Relaxed structures from a DFT study of Ni(CH3NC(CH3)NCH2) adsorbed on Al/Ni-terminated NiAl(110)

They can include metastable forms and reference structures, such as a clean host or a free molecule. Learned potentials proposed many of the starting structures, and made any amorphous part.

A slab (Al32C4H8N2Ni33), relaxed in rev-vdW-DF2 with the first 32 atoms held:
79
Lattice="9.9787 0 0 -3.3262 9.408 0 0 0 25" pbc="T T F"
Ni 0 0 6
Al 2.495 0 6
Ni 4.989 0 6
Al 7.484 0 6
Al -0.832 2.352 6
Ni 1.663 2.352 6
Al 4.158 2.352 6
Ni 6.652 2.352 6
Ni -1.663 4.704 6
Al 0.832 4.704 6
Ni 3.326 4.704 6
Al 5.821 4.704 6
Al -2.495 7.056 6
Ni 0 7.056 6
Al 2.495 7.056 6
Ni 4.989 7.056 6
Al 0.832 1.176 8.037
Ni 3.326 1.176 8.037
Al 5.821 1.176 8.037
Ni 8.316 1.176 8.037
Ni 0 3.528 8.037
Al 2.495 3.528 8.037
Ni 4.989 3.528 8.037
Al 7.484 3.528 8.037
Al -0.832 5.88 8.037
Ni 1.663 5.88 8.037
Al 4.158 5.88 8.037
Ni 6.653 5.88 8.037
Ni -1.663 8.232 8.037
Al 0.832 8.232 8.037
Ni 3.326 8.232 8.037
Al 5.821 8.232 8.037
Al 2.5 0.017 10.023
Ni 1.665 2.371 10.042
Al 4.169 2.351 10.043
Ni 6.66 2.361 10.041
Ni 3.341 4.69 10.02
Al 2.49 7.036 10.027
Ni 0.002 7.064 10.017
Ni 1.647 9.392 10.02
Al 4.13 9.379 9.998
Al -0.821 2.371 10.085
Al 0.834 4.711 10.052
Al 5.837 4.706 10.087
Ni 8.292 4.716 10.08
Ni 5.011 7.055 10.088
Al 7.475 7.052 10.097
Ni 6.645 9.402 10.101
Ni 8.172 1.09 11.893
Ni 3.299 8.179 11.936
Ni -1.574 8.295 11.929
Ni 3.35 1.179 11.966
Ni 5.003 3.482 11.98
Ni 0.064 3.608 12.05
Ni 1.692 5.889 11.985
Al 0.899 1.209 12.138
Al 4.162 5.848 12.115
Al -0.787 5.902 12.125
Ni 6.698 5.865 12.134
Al 5.795 1.146 12.157
Al 2.534 3.538 12.18
Al 7.545 3.482 12.222
Al 0.85 8.229 12.186
Al 5.795 8.29 12.257
Ni 9.287 1.892 13.689
C 6.512 6.549 14.052
N 6.244 8.001 14.062
H 7.467 6.311 14.548
H 5.711 5.989 14.568
N 9.573 0.691 15.091
C 6.389 8.772 15.152
H -0.237 2.553 16.04
C -0.179 1.484 16.302
H 6.514 7.051 16.445
C 6.75 8.12 16.461
H 0.82 1.311 16.737
H -2.148 8.226 16.655
H 9.036 1.296 17.076
H 6.218 8.587 17.298

A slab (Al32C4H8N2Ni33), relaxed in rev-vdW-DF2 with the first 32 atoms held:
79
Lattice="9.9787 0 0 -3.3262 9.408 0 0 0 25" pbc="T T F"
Ni 0 0 6
Al 2.495 0 6
Ni 4.989 0 6
Al 7.484 0 6
Al -0.832 2.352 6
Ni 1.663 2.352 6
Al 4.158 2.352 6
Ni 6.652 2.352 6
Ni -1.663 4.704 6
Al 0.832 4.704 6
Ni 3.326 4.704 6
Al 5.821 4.704 6
Al -2.495 7.056 6
Ni 0 7.056 6
Al 2.495 7.056 6
Ni 4.989 7.056 6
Al 0.832 1.176 8.037
Ni 3.326 1.176 8.037
Al 5.821 1.176 8.037
Ni 8.316 1.176 8.037
Ni 0 3.528 8.037
Al 2.495 3.528 8.037
Ni 4.989 3.528 8.037
Al 7.484 3.528 8.037
Al -0.832 5.88 8.037
Ni 1.663 5.88 8.037
Al 4.158 5.88 8.037
Ni 6.653 5.88 8.037
Ni -1.663 8.232 8.037
Al 0.832 8.232 8.037
Ni 3.326 8.232 8.037
Al 5.821 8.232 8.037
Ni 0.005 0.008 10.012
Al 7.494 0.027 10.004
Al 4.157 2.34 10.033
Ni 6.646 2.357 10.021
Al 9.142 2.357 10.048
Al 0.814 4.675 10.034
Al 5.811 4.716 10.029
Ni 8.308 4.696 10.03
Al -2.493 7.076 10.029
Al -0.827 9.397 10.036
Ni 1.66 2.366 10.069
Ni 3.315 4.716 10.134
Ni 0.038 7.051 10.085
Ni 4.971 7.059 10.072
Ni 1.651 9.397 10.052
Al 2.492 7.05 10.159
Ni 5.015 3.52 11.921
Ni 6.63 5.915 11.936
Ni 3.308 1.142 11.961
Ni 8.299 1.192 11.96
Ni 1.462 5.712 12.045
Ni -1.664 8.269 11.976
Ni 3.455 8.413 11.97
Al 0.807 1.186 12.113
Al 7.434 3.544 12.148
Ni -0.129 3.569 12.057
Al -0.952 5.93 12.099
Al 5.801 1.205 12.175
Al 2.594 3.442 12.178
Al 5.857 8.272 12.16
Al 4.187 5.903 12.269
Al 0.845 8.234 12.254
N 1.865 4.486 13.656
Ni 2.445 7.119 13.676
C 0.526 3.935 13.925
N 3.783 5.737 14.21
H 0.587 3.01 14.524
H -0.105 4.659 14.469
C 2.539 5.282 14.592
H 5.706 6.381 14.717
C 4.823 5.961 15.221
H 5.117 5.001 15.679
C 2.152 5.173 16.04
H 4.508 6.659 16.01
H 1.062 5.153 16.15
H 2.549 4.231 16.465
H 2.546 6.008 16.63

A slab (Al32C4H8N2Ni33), relaxed in rev-vdW-DF2 with the first 32 atoms held:
79
Lattice="9.9787 0 0 -3.3262 9.408 0 0 0 25" pbc="T T F"
Ni 0 0 6
Al 2.495 0 6
Ni 4.989 0 6
Al 7.484 0 6
Al -0.832 2.352 6
Ni 1.663 2.352 6
Al 4.158 2.352 6
Ni 6.652 2.352 6
Ni -1.663 4.704 6
Al 0.832 4.704 6
Ni 3.326 4.704 6
Al 5.821 4.704 6
Al -2.495 7.056 6
Ni 0 7.056 6
Al 2.495 7.056 6
Ni 4.989 7.056 6
Al 0.832 1.176 8.037
Ni 3.326 1.176 8.037
Al 5.821 1.176 8.037
Ni 8.316 1.176 8.037
Ni 0 3.528 8.037
Al 2.495 3.528 8.037
Ni 4.989 3.528 8.037
Al 7.484 3.528 8.037
Al -0.832 5.88 8.037
Ni 1.663 5.88 8.037
Al 4.158 5.88 8.037
Ni 6.653 5.88 8.037
Ni -1.663 8.232 8.037
Al 0.832 8.232 8.037
Ni 3.326 8.232 8.037
Al 5.821 8.232 8.037
Ni 0.01 0.021 10.02
Al 2.512 0.011 10.027
Ni 1.656 2.348 10.017
Ni 6.635 2.344 10.042
Al 9.132 2.342 10.023
Ni 4.983 7.045 10.041
Al -2.477 7.092 9.998
Ni 1.682 9.399 10.02
Al 4.163 9.398 10.043
Al 4.152 2.348 10.052
Ni -1.66 4.713 10.101
Al 0.832 4.714 10.097
Ni 3.307 4.723 10.08
Al 5.806 4.687 10.085
Ni 0.008 7.036 10.088
Al 2.498 7.04 10.087
Ni -0.03 3.423 11.929
Ni 6.686 6.045 11.893
Ni -1.623 8.276 11.936
Ni 3.327 1.146 11.985
Ni 8.321 1.153 11.967
Ni 4.936 3.441 12.05
Ni 3.374 8.235 11.98
Al 2.489 3.478 12.125
Al 7.475 3.454 12.138
Ni 1.692 5.842 12.134
Al 0.863 8.239 12.115
Al 5.824 1.135 12.18
Al 0.84 1.159 12.186
Al 4.221 5.838 12.222
Al 5.841 8.266 12.157
Al -0.895 5.885 12.257
Ni 6.3 4.726 13.689
N -0.475 5.562 14.062
C 0.984 5.792 14.052
H 1.526 4.97 14.548
H 1.246 6.733 14.568
N 7.526 4.864 15.092
C -1.154 5.173 15.153
H 5.824 4.093 16.044
C 6.852 4.395 16.305
H 0.514 5.623 16.443
C -0.422 5.055 16.464
H 7.347 3.514 16.747
H -0.175 4 16.672
H 6.774 5.184 17.073
H -1.038 5.419 17.296

A slab (Al32C4H8N2Ni33), relaxed in rev-vdW-DF2 with the first 32 atoms held:
79
Lattice="9.9787 0 0 -3.3262 9.408 0 0 0 25" pbc="T T F"
Ni 0 0 6
Al 2.495 0 6
Ni 4.989 0 6
Al 7.484 0 6
Al -0.832 2.352 6
Ni 1.663 2.352 6
Al 4.158 2.352 6
Ni 6.652 2.352 6
Ni -1.663 4.704 6
Al 0.832 4.704 6
Ni 3.326 4.704 6
Al 5.821 4.704 6
Al -2.495 7.056 6
Ni 0 7.056 6
Al 2.495 7.056 6
Ni 4.989 7.056 6
Al 0.832 1.176 8.037
Ni 3.326 1.176 8.037
Al 5.821 1.176 8.037
Ni 8.316 1.176 8.037
Ni 0 3.528 8.037
Al 2.495 3.528 8.037
Ni 4.989 3.528 8.037
Al 7.484 3.528 8.037
Al -0.832 5.88 8.037
Ni 1.663 5.88 8.037
Al 4.158 5.88 8.037
Ni 6.653 5.88 8.037
Ni -1.663 8.232 8.037
Al 0.832 8.232 8.037
Ni 3.326 8.232 8.037
Al 5.821 8.232 8.037
Al 7.492 0.032 9.986
Al 4.161 2.339 10.048
Al 9.141 2.347 10.024
Ni 6.637 2.369 10.025
Al 5.818 4.729 10.021
Al -2.487 7.067 10.05
Ni 4.978 7.077 10.046
Ni -3.321 9.406 10.015
Al -0.824 9.383 10.027
Ni 1.67 2.356 10.069
Ni -1.655 4.69 10.054
Al 0.825 4.68 10.073
Ni 3.308 4.709 10.105
Ni 0.046 7.036 10.106
Ni 1.653 9.39 10.051
Al 2.487 7.04 10.183
Ni 8.284 1.187 11.941
Ni 5.01 3.578 11.938
Ni 3.3 1.103 11.962
Ni -0.175 3.5 12.026
Ni 6.622 5.916 11.968
Ni -1.641 8.267 11.993
Ni 3.442 8.484 11.979
Al 0.808 1.177 12.102
Al -0.953 5.923 12.14
Al 4.186 5.93 12.138
Al 5.774 1.247 12.179
Al 2.618 3.426 12.177
Al 7.41 3.55 12.151
Ni 1.421 5.611 12.207
Al 0.9 8.192 12.239
Al 5.857 8.268 12.185
Ni 2.691 7.053 13.589
N 1.735 4.245 13.742
C 0.517 3.416 13.892
H 0.735 2.427 14.339
H -0.218 3.913 14.55
C 2.416 4.599 14.905
N 2.898 5.809 14.999
H 2.325 2.57 15.628
C 2.628 3.564 15.972
H 4.705 5.599 16.101
C 3.755 6.16 16.132
H 3.992 7.23 16.075
H 3.695 3.527 16.242
H 2.065 3.805 16.889
H 3.258 5.963 17.095

A slab (Al32C4H8N2Ni33), relaxed in rev-vdW-DF2 with the first 32 atoms held:
79
Lattice="9.9787 0 0 -3.3262 9.408 0 0 0 25" pbc="T T F"
Ni 0 0 6
Al 2.495 0 6
Ni 4.989 0 6
Al 7.484 0 6
Al -0.832 2.352 6
Ni 1.663 2.352 6
Al 4.158 2.352 6
Ni 6.652 2.352 6
Ni -1.663 4.704 6
Al 0.832 4.704 6
Ni 3.326 4.704 6
Al 5.821 4.704 6
Al -2.495 7.056 6
Ni 0 7.056 6
Al 2.495 7.056 6
Ni 4.989 7.056 6
Al 0.832 1.176 8.037
Ni 3.326 1.176 8.037
Al 5.821 1.176 8.037
Ni 8.316 1.176 8.037
Ni 0 3.528 8.037
Al 2.495 3.528 8.037
Ni 4.989 3.528 8.037
Al 7.484 3.528 8.037
Al -0.832 5.88 8.037
Ni 1.663 5.88 8.037
Al 4.158 5.88 8.037
Ni 6.653 5.88 8.037
Ni -1.663 8.232 8.037
Al 0.832 8.232 8.037
Ni 3.326 8.232 8.037
Al 5.821 8.232 8.037
Al 9.143 2.332 10.027
Ni 6.654 2.36 10.017
Al 0.803 4.675 9.998
Al 5.826 4.721 10.023
Ni 8.3 4.688 10.02
Al -2.484 7.055 10.043
Ni 0.008 7.065 10.041
Ni 4.991 7.075 10.042
Ni -3.311 9.394 10.02
Al 2.511 0.002 10.087
Ni 4.966 0.012 10.08
Al 7.487 0.007 10.052
Al 4.149 2.348 10.097
Ni 1.685 2.351 10.088
Ni 3.318 4.697 10.102
Al 2.505 7.075 10.085
Ni -0.027 3.476 11.936
Ni 5.079 3.591 11.929
Ni 1.519 5.793 11.894
Ni 8.344 1.185 11.985
Ni 6.676 5.883 11.966
Ni -1.65 8.187 11.98
Ni 3.391 8.312 12.049
Al 0.836 1.144 12.115
Ni 3.373 1.163 12.134
Al 5.866 1.198 12.125
Al 4.225 5.913 12.137
Al 7.502 3.526 12.186
Al -0.857 5.85 12.157
Al 0.893 8.186 12.222
Al 5.861 8.243 12.18
Al 2.468 3.586 12.259
Ni 2.636 6.598 13.688
C 3.196 1.847 14.052
N 2.926 3.3 14.062
H 4.151 1.611 14.547
H 2.396 1.288 14.57
C 3.081 4.072 15.15
N 2.937 5.399 15.089
H 3.117 7.263 16.031
C 3.18 6.194 16.295
H 3.214 2.355 16.447
C 3.459 3.422 16.455
H 4.544 3.52 16.63
H 4.184 6.023 16.717
H 2.426 6.008 17.079
H 2.945 3.897 17.3
